Relaxed structures from a DFT study of interstitial H near the interface of ZrO2/SiO2 on Si(001)

They can include metastable forms and reference structures, such as a clean host or a free molecule. Learned potentials proposed many of the starting structures, and made any amorphous part.

A periodic cell (H9O260Si244Zr66, net moment 1 μB), relaxed in HSE06:
579
Lattice="10.8885 10.8885 0 -10.8885 10.8885 0 1.0815 -0.3679 38.1182" pbc="T T T"
O -2.575 8.113 0.224
O -8.033 13.609 0.17
O 2.854 13.622 0.164
O -2.563 18.998 0.23
Si -1.432 9.266 0.282
Si -6.857 14.734 0.301
Si 4.032 14.746 0.292
Si -1.424 20.154 0.287
Si 1.595 1.723 0.431
Si 2.002 7.05 0.388
Si 4.104 9.387 0.447
Si 1.598 12.619 0.427
Si 2.004 17.941 0.389
Si -3.697 6.975 0.506
Si -6.787 9.389 0.452
Si -3.684 17.86 0.516
Si -1.711 3.571 0.636
Si -3.383 12.683 0.594
Si 7.506 12.683 0.59
Si -1.712 14.46 0.641
Si 0.239 8.147 1.559
Si -8.064 10.942 1.647
Si 2.827 10.947 1.634
Si 0.244 19.034 1.569
Si 3.022 5.456 1.731
Si -2.412 10.903 1.736
Si 8.48 10.903 1.734
Si -5.219 13.666 1.68
Si 5.672 13.68 1.663
Si 3.023 16.349 1.733
Si -2.595 5.384 1.805
Si -5.258 8.192 1.769
Si 5.635 8.191 1.766
Si -2.581 16.272 1.824
Si 0.102 2.756 1.871
Si 0.103 13.646 1.871
Si -1.125 6.795 2.993
Si -9.361 9.531 3.024
Si 1.522 9.537 3.009
Si -6.62 12.267 3.002
Si 4.268 12.287 2.977
Si -1.103 17.682 3.018
Si 1.556 4.156 3.084
Si -6.55 6.797 3.146
Si 4.335 6.8 3.14
Si -3.861 9.572 3.069
Si 7.031 9.573 3.066
Si 1.556 15.048 3.085
Si -1.105 1.289 3.211
Si -3.966 4.106 3.175
Si -1.107 12.18 3.211
Si -3.967 14.994 3.18
Si 0.18 5.488 4.427
Si -7.977 8.187 4.409
Si -2.489 8.163 4.387
Si 2.905 8.194 4.393
Si -5.262 10.916 4.409
Si 5.626 10.944 4.373
Si -7.962 13.629 4.401
Si 2.926 13.631 4.393
Si -2.486 19.053 4.392
Si -2.539 2.706 4.456
Si -10.634 10.833 4.519
Si 0.253 10.834 4.515
Si -2.543 13.595 4.459
Si 0.21 16.375 4.462
Si -5.248 5.464 4.555
Si 5.637 5.467 4.553
Si 4.277 9.581 5.737
Si -1.156 4.089 5.791
Si 4.254 4.082 5.826
Si -3.832 6.831 5.823
Si 1.524 6.85 5.756
Si -6.602 9.538 5.785
Si -1.159 9.496 5.814
Si 6.981 12.249 5.797
Si -9.28 12.256 5.811
Si -3.91 12.251 5.806
Si 1.603 12.263 5.803
Si -1.16 14.978 5.797
Si 4.252 14.966 5.824
Si -3.835 17.718 5.822
Si 1.568 17.728 5.803
Si -1.152 20.38 5.82
Si 2.841 5.465 7.09
Si 5.67 8.259 7.088
Si -2.527 10.884 7.139
Si 8.364 10.882 7.137
Si 0.218 2.726 7.156
Si -2.496 5.444 7.184
Si -5.225 8.186 7.162
Si 0.199 8.157 7.183
Si -7.935 10.9 7.186
Si 2.948 10.909 7.175
Si -5.257 13.613 7.171
Si 0.211 13.614 7.156
Si 5.639 13.613 7.161
Si -2.497 16.338 7.193
Si 2.911 16.355 7.16
Si 0.208 19.041 7.19
Si 4.041 7.072 8.244
Si -1.166 1.356 8.5
Si -3.885 4.075 8.52
Si 1.568 4.112 8.522
Si -6.591 6.803 8.516
Si -9.313 9.521 8.526
Si -3.857 9.539 8.529
Si 7.028 9.542 8.528
Si 1.546 9.551 8.514
Si -1.162 12.237 8.502
Si 4.314 12.263 8.543
Si -3.829 14.905 8.519
Si 1.563 14.996 8.515
Si -1.145 6.802 8.558
Si -6.569 12.254 8.556
Si -1.137 17.685 8.565
H 4.936 6.09 9.214
Si 2.965 2.775 9.869
Si -5.236 5.437 9.887
Si 0.211 5.436 9.91
Si -7.932 8.173 9.888
Si -2.519 8.168 9.907
Si 2.901 8.234 9.89
Si 8.371 8.164 9.902
Si -5.187 10.9 9.905
Si 0.159 10.869 9.857
Si 5.695 10.909 9.893
Si 11.063 10.86 9.859
Si -2.508 13.562 9.898
Si 8.353 13.589 9.88
Si 2.955 13.663 9.863
Si 0.217 16.32 9.918
Si -4.989 16.072 10.148
Si 1.572 1.367 11.108
Si 1.568 12.253 11.101
Si -1.196 4.074 11.225
Si -3.896 6.804 11.249
Si 1.597 6.803 11.241
Si -6.526 9.521 11.232
Si 4.368 9.523 11.223
Si -1.187 14.961 11.237
Si 1.593 17.699 11.25
Si 7.061 6.808 11.318
Si -1.176 9.525 11.295
Si 9.711 9.525 11.294
Si -3.851 12.226 11.329
Si 7.032 12.237 11.312
Si 4.322 14.982 11.296
Si 4.325 4.017 11.383
Si -7.904 10.964 12.442
Si 2.977 10.96 12.43
Si 0.182 2.644 12.465
Si 0.188 13.527 12.47
Si -2.545 5.452 12.604
Si 2.982 5.506 12.641
Si 0.231 8.157 12.604
Si 2.974 16.39 12.635
Si 0.23 19.051 12.615
Si -5.202 8.164 12.669
Si 5.687 8.165 12.669
Si -2.549 10.829 12.738
Si 8.336 10.839 12.724
Si 5.683 13.608 12.686
Si -2.495 16.337 12.658
Si -5.19 13.561 12.751
Si 1.545 4.029 13.74
Si 1.546 14.916 13.742
Si -9.208 9.595 13.777
Si 1.678 9.59 13.771
Si -1.149 6.803 13.958
Si -6.598 12.159 14.005
Si -1.094 12.198 13.963
Si 4.287 12.191 13.958
Si 9.791 12.198 13.957
Si -1.108 17.696 14.007
Si -6.63 6.901 14.085
Si 4.265 6.908 14.09
Si -3.855 14.995 14.081
Si 7.019 14.998 14.055
Si -3.878 9.457 14.191
Si 7.017 9.465 14.183
Si 2.628 2.504 15.111
Si 0.053 5.165 15.095
Si 2.633 13.394 15.106
Si 0.085 16.049 15.129
Si 0.567 0.173 15.194
Si -2.159 2.954 15.223
Si 0.572 11.059 15.191
Si -2.141 13.843 15.242
Si -7.61 8.748 15.258
Si 3.289 8.768 15.25
Si -5.786 10.355 15.293
Si 5.11 10.391 15.258
Si -5.025 5.75 15.354
Si 5.87 5.756 15.361
Si -2.636 7.828 15.503
Si 8.259 7.837 15.513
O 1.555 1.393 15.637
O 1.575 12.267 15.63
O -1.042 4.071 15.692
O -1.019 14.955 15.714
O -3.812 6.744 15.802
O 7.078 6.757 15.801
H 0.831 5.789 16.186
H 0.884 16.639 16.223
O 3.044 3.32 16.452
O 3.043 14.203 16.453
O 0.33 10.24 16.592
O -2.691 13.078 16.577
O 8.178 13.085 16.561
O 0.326 21.128 16.594
O 2.509 8.654 16.72
H -5.502 10.769 16.696
H 5.388 10.82 16.659
O 2.491 19.524 16.724
O 5.139 5.403 16.773
O 5.139 16.276 16.767
O -1.969 8.089 16.99
O -1.978 18.987 17.007
Si 1.302 9.362 17.568
Si 1.296 20.25 17.571
Si 2.589 3.388 18.002
O -0.84 5.929 18.045
Si 2.588 14.272 18.003
O -4.4 14.438 17.95
O 6.484 14.43 17.965
O -0.837 16.822 18.047
O 1.077 4.002 18.133
Si -3.012 13.616 18.068
Si 7.876 13.611 18.06
O 1.076 14.886 18.142
Si 5.325 4.645 18.178
Si -1.088 7.517 18.24
Si 5.323 15.53 18.178
O 0.351 8.252 18.255
Si -1.093 18.409 18.25
O 0.342 19.15 18.27
O -1.654 3.492 18.533
O -1.657 14.388 18.547
O -8.237 12.798 18.624
O 2.652 12.793 18.624
O 3.836 4.203 18.672
Si -0.38 4.51 18.696
O -8.907 10.267 18.722
O 1.977 10.264 18.729
O 3.833 15.09 18.672
Si -0.379 15.404 18.702
O -3.405 12.414 19.047
O 7.496 12.4 19.035
O -4.952 5.568 19.357
O 5.941 5.565 19.36
Si -8.828 11.646 19.569
Si 2.059 11.645 19.572
O -1.853 7.768 19.675
O -1.859 18.652 19.686
O 0.555 1.239 19.957
O 0.555 12.13 19.96
O -4.244 10.115 20.053
O 6.648 10.111 20.053
O -0.175 4.744 20.272
Si -3.357 11.46 20.335
Si 7.534 11.457 20.331
O -0.173 15.643 20.277
O -1.771 11.145 20.542
O 9.118 11.141 20.548
Si -4.517 5.206 20.877
O -7.954 11.48 20.913
O 2.934 11.479 20.916
Si -4.516 16.094 20.881
Si -0.496 1.026 21.14
Si -0.499 11.916 21.14
O -3.071 4.562 21.159
O -3.07 15.451 21.164
Si -1.686 8.007 21.277
Si -1.688 18.895 21.285
Zr -4.914 8.825 21.372
Zr 5.975 8.823 21.372
O -5.607 15.059 21.52
O 5.281 15.061 21.518
O -4.536 6.674 21.579
O 6.352 6.673 21.583
O -0.515 8.96 21.666
O -3.824 12.123 21.723
O 7.062 12.124 21.716
O -0.518 19.85 21.672
O 3.255 5.774 21.767
O 3.254 16.662 21.767
Zr -1.172 4.474 21.889
Zr -1.171 15.364 21.893
O -0.854 2.416 21.958
O -6.754 8.247 21.971
O 4.135 8.247 21.975
O -0.855 13.306 21.959
O -1.567 6.601 22.13
O -3.036 8.584 22.077
O 7.85 8.584 22.085
O -1.567 17.49 22.14
O 2.853 3.166 22.241
O 2.854 14.054 22.242
Si 3.894 4.381 22.285
O 1.546 7.693 22.26
Si 3.894 15.27 22.284
O 1.546 18.582 22.26
O 0.168 0.291 22.425
O 0.161 11.178 22.426
Si 3.016 7.196 22.479
Si 3.016 18.086 22.478
O -5.506 10.293 22.666
O 5.382 10.292 22.665
Zr -7.751 11.933 22.831
Zr 3.138 11.933 22.832
O 0.391 4.809 23.235
Zr 0.689 9.236 23.215
O 0.391 15.698 23.238
Zr 0.691 20.125 23.217
Zr -3.311 6.649 23.404
O -8.302 9.973 23.373
O 2.584 9.973 23.373
Zr -3.313 17.537 23.41
Zr -4.31 11.763 23.619
Zr 6.579 11.764 23.614
O -6.013 12.836 23.677
O 4.877 12.837 23.675
O 1.605 1.829 23.822
O 1.603 12.718 23.821
O 3.856 4.603 23.938
O -4.421 5.037 23.942
O 3.857 15.493 23.938
O -4.423 15.924 23.944
O -2.036 4.891 24.021
O -2.037 15.779 24.026
Zr -0.455 1.556 24.053
O 3.344 7.218 24.145
O -5.006 7.631 24.142
O 5.881 7.63 24.147
Zr -0.456 12.444 24.054
O -2.476 12.903 24.101
O 8.413 12.903 24.096
O 3.345 18.108 24.144
Zr -6.453 9.219 24.236
Zr 4.435 9.218 24.235
Zr 1.85 3.842 24.255
Zr 1.851 14.73 24.256
Zr -0.468 6.04 24.828
O 0.57 7.848 24.781
O 10.638 10.636 24.85
Zr -0.468 16.929 24.831
O 0.571 18.736 24.783
O -2.17 7.458 24.872
O -0.251 10.636 24.851
O -2.17 18.347 24.876
O -4.657 10.174 24.991
O 6.231 10.175 24.988
Zr 5.03 5.946 25.105
Zr -3.379 14.526 25.145
Zr 7.51 14.526 25.142
Zr 5.032 16.836 25.102
O -7.176 11.213 25.197
O 3.712 11.214 25.194
O 0.113 3.083 25.357
O 0.114 13.971 25.358
O 1.374 5.494 25.557
O -4.314 12.59 25.628
O 6.576 12.59 25.625
O 1.375 16.383 25.558
Zr -6.355 13.095 25.825
Zr 4.535 13.095 25.823
O 2.712 3.033 25.996
O 2.713 13.92 25.995
Zr 2.138 7.324 26.138
O -7.181 8.773 26.141
O 3.707 8.774 26.14
O -5.3 14.916 26.059
O 5.59 14.917 26.056
Zr 2.139 18.212 26.139
O -4.19 6.288 26.454
O 6.698 6.286 26.455
O 3.751 6.039 26.638
O -2.286 9.779 26.632
O 8.604 9.779 26.632
O 3.752 16.927 26.637
O -1.108 6.017 26.706
O -1.107 16.905 26.709
Zr -2.586 7.597 26.884
Zr 8.302 7.596 26.887
Zr -0.368 10.434 26.917
Zr 10.522 10.435 26.917
Zr -4.08 10.667 26.87
Zr 6.81 10.667 26.867
O 1.474 0.795 27.003
O -2.898 3.764 27.04
O 1.284 9.141 27.01
Zr -7.859 10.475 27.038
Zr 3.029 10.476 27.036
O 1.474 11.683 27.003
O -2.899 14.652 27.044
O 1.285 20.029 27.011
O -0.952 1.475 27.168
O -0.953 12.363 27.169
Zr 0.94 2.738 27.262
Zr 0.94 13.627 27.262
O -6.175 11.794 27.466
O 4.715 11.793 27.464
O -4.395 8.848 27.699
O 6.494 8.848 27.698
Zr -4.385 4.925 28.02
Zr -4.385 15.814 28.023
O -0.908 7.957 28.133
O -0.908 18.845 28.137
O 1.894 6.881 28.19
O 1.896 17.77 28.191
O -0.496 3.939 28.328
O -3.624 12.041 28.308
O 7.265 12.041 28.305
O -0.496 14.827 28.33
O 2.254 3.771 28.453
Zr -1.996 13.391 28.545
Zr 8.892 13.391 28.542
O 2.253 14.66 28.452
Zr 3.361 5.479 28.639
O -5.972 14.572 28.602
O 4.916 14.571 28.599
Zr 3.362 16.368 28.638
O -2.857 6.195 28.673
O -2.857 17.084 28.675
Zr -0.925 5.889 28.878
Zr -0.926 16.777 28.881
O -5.68 6.406 28.986
O 5.207 6.406 28.986
O -8.09 9.694 29.02
O 2.8 9.694 29.018
O -0.264 10.348 29.017
O 10.625 10.348 29.017
Zr 0.836 8.531 29.127
Zr 0.836 19.419 29.128
Zr 5.605 12.778 29.349
Zr -5.283 12.779 29.352
O 0.888 1.891 29.53
Zr -5.105 8.34 29.543
Zr 5.783 8.341 29.543
O 0.888 12.78 29.529
O -3.586 14.359 29.562
O 7.302 14.359 29.559
O -5.479 10.506 29.809
O 5.408 10.506 29.808
O -7.16 12.41 30.037
O 3.727 12.41 30.034
O 0.159 6.971 30.259
O 0.16 17.859 30.26
Zr 2.342 2.974 30.36
O -1.647 12.753 30.435
O 9.24 12.752 30.432
Zr 2.342 13.863 30.359
O 2.869 5.115 30.52
O -3.499 8.239 30.549
O 7.387 8.236 30.55
O 2.87 16.003 30.519
Zr -7.276 10.373 30.677
Zr 3.612 10.373 30.676
Zr -0.003 11.383 30.751
Zr 10.885 11.384 30.75
O -1.332 4.641 30.935
O -1.332 15.531 30.934
O 0.926 9.378 31.041
O 0.924 20.266 31.042
O -6.446 8.5 31.071
O 4.442 8.5 31.071
O -5.036 13.39 31.419
O 5.852 13.388 31.415
Zr -2.965 14.145 31.571
Zr 7.923 14.145 31.567
O 1.949 0.88 31.774
O 1.95 11.768 31.773
O 1.069 3.696 31.855
O 1.07 14.586 31.854
Si -3.173 8.432 32.118
Si 7.715 8.432 32.118
O 3.528 3.411 32.223
Si -0.298 4.508 32.156
O 3.528 14.298 32.221
Si -0.297 15.398 32.155
O -3.811 4.946 32.259
Zr 0.278 7.901 32.323
O -3.807 15.834 32.27
Zr 0.278 18.79 32.325
O 2.428 7.228 32.433
O -1.709 7.882 32.375
O 2.427 18.117 32.434
O -1.709 18.771 32.376
O -3.427 9.974 32.505
O 7.461 9.975 32.502
O -1.008 10.986 32.455
O 9.88 10.988 32.455
Zr 2.529 5.199 32.64
Zr 2.53 16.088 32.64
Si -6.054 13.499 32.688
Si 4.835 13.498 32.684
O 0.354 5.841 32.778
O -3.056 12.616 32.813
O 7.831 12.618 32.811
O 0.354 16.729 32.779
O -4.36 7.604 32.94
O 6.53 7.605 32.944
O -7.687 9.859 32.873
O 3.201 9.859 32.874
Si -2.474 11.15 33.111
Si 8.413 11.152 33.109
O -6.639 12.025 33.06
O 4.251 12.024 33.058
O 4.753 5.968 33.157
Zr -6.812 7.981 33.154
Zr 4.076 7.981 33.155
Si -8.148 11.384 33.16
Si 2.741 11.384 33.16
O 4.752 16.856 33.153
O -1.089 3.615 33.288
Si -4.493 5.958 33.282
Si 6.397 5.959 33.289
O -1.089 14.502 33.285
O -5.457 14.199 34.035
O 5.433 14.199 34.029
O 0.298 8.726 34.127
O 0.297 19.614 34.13
O 1.923 0.799 34.485
O 1.923 11.689 34.483
O 2.432 5.236 34.598
O 2.436 16.123 34.598
O -3.681 5.846 34.691
O -2.616 10.973 34.733
O 8.267 10.974 34.731
O -3.684 16.739 34.701
Si -0.885 3.45 34.94
Si -0.886 14.338 34.937
O 3.417 7.638 35.006
O 3.419 18.525 35.006
O 0.635 2.891 35.296
O 0.635 13.781 35.293
O -1.625 7.466 35.439
O -1.624 18.356 35.447
O 3.493 2.53 35.528
O -1.249 4.915 35.508
O -2.077 13.401 35.455
O 3.493 13.421 35.522
O 8.812 13.4 35.455
O -1.247 15.804 35.503
Si 1.965 1.948 35.637
Si 2.444 6.478 35.631
Si -0.137 8.147 35.561
Si 1.965 12.84 35.634
Si -5.771 13.679 35.563
Si 5.117 13.684 35.558
Si 2.447 17.365 35.631
Si -0.135 19.034 35.565
Si -2.399 6.065 35.672
O -4.673 12.466 35.703
O 6.215 12.472 35.706
Si -2.396 16.952 35.678
Si -3.062 12.143 35.753
Si 7.825 12.144 35.752
O 0.941 7.003 35.925
O 0.943 17.888 35.923
O -0.093 9.222 36.806
O -5.452 14.674 36.817
O 5.432 14.686 36.807
O -0.084 20.108 36.811
O 1.884 1.242 37.094
O 2.871 5.907 37.091
O 1.883 12.137 37.092
O 2.872 16.797 37.093
O -3.039 6.015 37.162
O -3.025 16.893 37.173
O -2.732 11.688 37.257
O 8.157 11.683 37.254
H -0.147 3.623 37.425
H -5.057 9.598 37.362
H 5.832 9.589 37.353
H -0.155 14.517 37.428
O -6.79 7.894 38.091
O 4.1 7.89 38.093
